Relaxed crystal structures

Hf2As (Pnnm), relaxed in r2SCAN:
{"group": "Pnnm", "cell": {"a": 12.461, "b": 15.362, "c": 3.675}, "sites": [["Hf", "4g", 0.0257, 0.1049, 0], ["Hf", "4g", 0.0848, 0.5746, 0], ["Hf", "4g", 0.3124, 0.7063, 0], ["Hf", "4g", 0.3467, 0.4775, 0], ["Hf", "4g", 0.3862, 0.9185, 0], ["Hf", "4g", 0.4008, 0.2428, 0], ["As", "4g", 0.0589, 0.2876, 0], ["As", "4g", 0.1897, 0.8495, 0], ["As", "4g", 0.2556, 0.0871, 0]]}

HfVGe (I4/mmm), relaxed in r2SCAN:
{"group": "I4/mmm", "cell": {"a": 3.723, "c": 14.388}, "sites": [["V", "4c", 0, 0.5, 0], ["Hf", "4e", 0, 0, 0.3231], ["Ge", "4e", 0, 0, 0.1291]]}

GaHfTe (P4/nmm), relaxed in r2SCAN:
{"group": "P4/nmm", "origin": 1, "cell": {"a": 3.838, "c": 8.732}, "sites": [["Ga", "2a", 0, 0, 0], ["Hf", "2c", 0, 0.5, 0.2526], ["Te", "2c", 0, 0.5, 0.6257]]}

Hf3Ge4SbTe (Cmcm), relaxed in r2SCAN:
{"group": "Cmcm", "cell": {"a": 3.822, "b": 49.233, "c": 3.808}, "sites": [["Hf", "4c", 0, 0.032, 0.25], ["Hf", "4c", 0, 0.3816, 0.25], ["Hf", "4c", 0, 0.2063, 0.25], ["Ge", "4c", 0, 0.4819, 0.25], ["Ge", "4c", 0, 0.9242, 0.25], ["Ge", "4c", 0, 0.5757, 0.25], ["Ge", "4c", 0, 0.75, 0.25], ["Te", "4c", 0, 0.1422, 0.25], ["Sb", "4c", 0, 0.3157, 0.25]]}

Hf3Si4SbTe (Cmcm), relaxed in r2SCAN:
{"group": "Cmcm", "cell": {"a": 3.722, "b": 49.114, "c": 3.706}, "sites": [["Hf", "4c", 0, 0.0306, 0.25], ["Hf", "4c", 0, 0.3846, 0.25], ["Hf", "4c", 0, 0.2074, 0.25], ["Si", "4c", 0, 0.4841, 0.25], ["Si", "4c", 0, 0.9264, 0.25], ["Si", "4c", 0, 0.5735, 0.25], ["Si", "4c", 0, 0.7499, 0.25], ["Te", "4c", 0, 0.1407, 0.25], ["Sb", "4c", 0, 0.316, 0.25]]}

Hf3Si4AsTe (Cmcm), relaxed in r2SCAN:
{"group": "Cmcm", "cell": {"a": 3.663, "b": 48.802, "c": 3.65}, "sites": [["Hf", "4c", 0, 0.0314, 0.25], ["Hf", "4c", 0, 0.3827, 0.25], ["Hf", "4c", 0, 0.2062, 0.25], ["Si", "4c", 0, 0.4841, 0.25], ["Si", "4c", 0, 0.925, 0.25], ["Si", "4c", 0, 0.5748, 0.25], ["Si", "4c", 0, 0.75, 0.25], ["Te", "4c", 0, 0.1436, 0.25], ["As", "4c", 0, 0.3124, 0.25]]}

Hf3Si4AsTe (Amm2), relaxed in r2SCAN:
{"group": "Amm2", "cell": {"a": 3.623, "b": 3.632, "c": 51.819}, "sites": [["Si", "2b", 0.5, 0, 0.5154], ["Hf", "2a", 0, 0, 0.0306], ["Si", "2b", 0.5, 0, 0.0718], ["Si", "2a", 0, 0, 0.5717], ["Hf", "2b", 0.5, 0, 0.612], ["Te", "2a", 0, 0, 0.1393], ["Te", "2b", 0.5, 0, 0.7044], ["Hf", "2a", 0, 0, 0.2315], ["Si", "2b", 0.5, 0, 0.2721], ["Si", "2a", 0, 0, 0.7721], ["Hf", "2b", 0.5, 0, 0.8137], ["As", "2a", 0, 0, 0.3323], ["As", "2b", 0.5, 0, 0.8696], ["Hf", "2a", 0, 0, 0.3881], ["Si", "2b", 0.5, 0, 0.4294], ["Si", "2a", 0, 0, 0.9292], ["Hf", "2b", 0.5, 0, 0.9707], ["Si", "2a", 0, 0, 0.4854]]}

Hf3Si4AsTe (Pmmn), relaxed in r2SCAN:
{"group": "Pmmn", "origin": 1, "cell": {"a": 3.636, "b": 3.675, "c": 25.492}, "sites": [["Si", "2b", 0, 0.5, 0.0002], ["Hf", "2a", 0, 0, 0.0819], ["As", "2a", 0, 0, 0.8815], ["Si", "2b", 0, 0.5, 0.1932], ["Hf", "2b", 0, 0.5, 0.7878], ["Si", "2a", 0, 0, 0.2962], ["Si", "2a", 0, 0, 0.7042], ["Hf", "2b", 0, 0.5, 0.3768], ["Te", "2b", 0, 0.5, 0.5678]]}
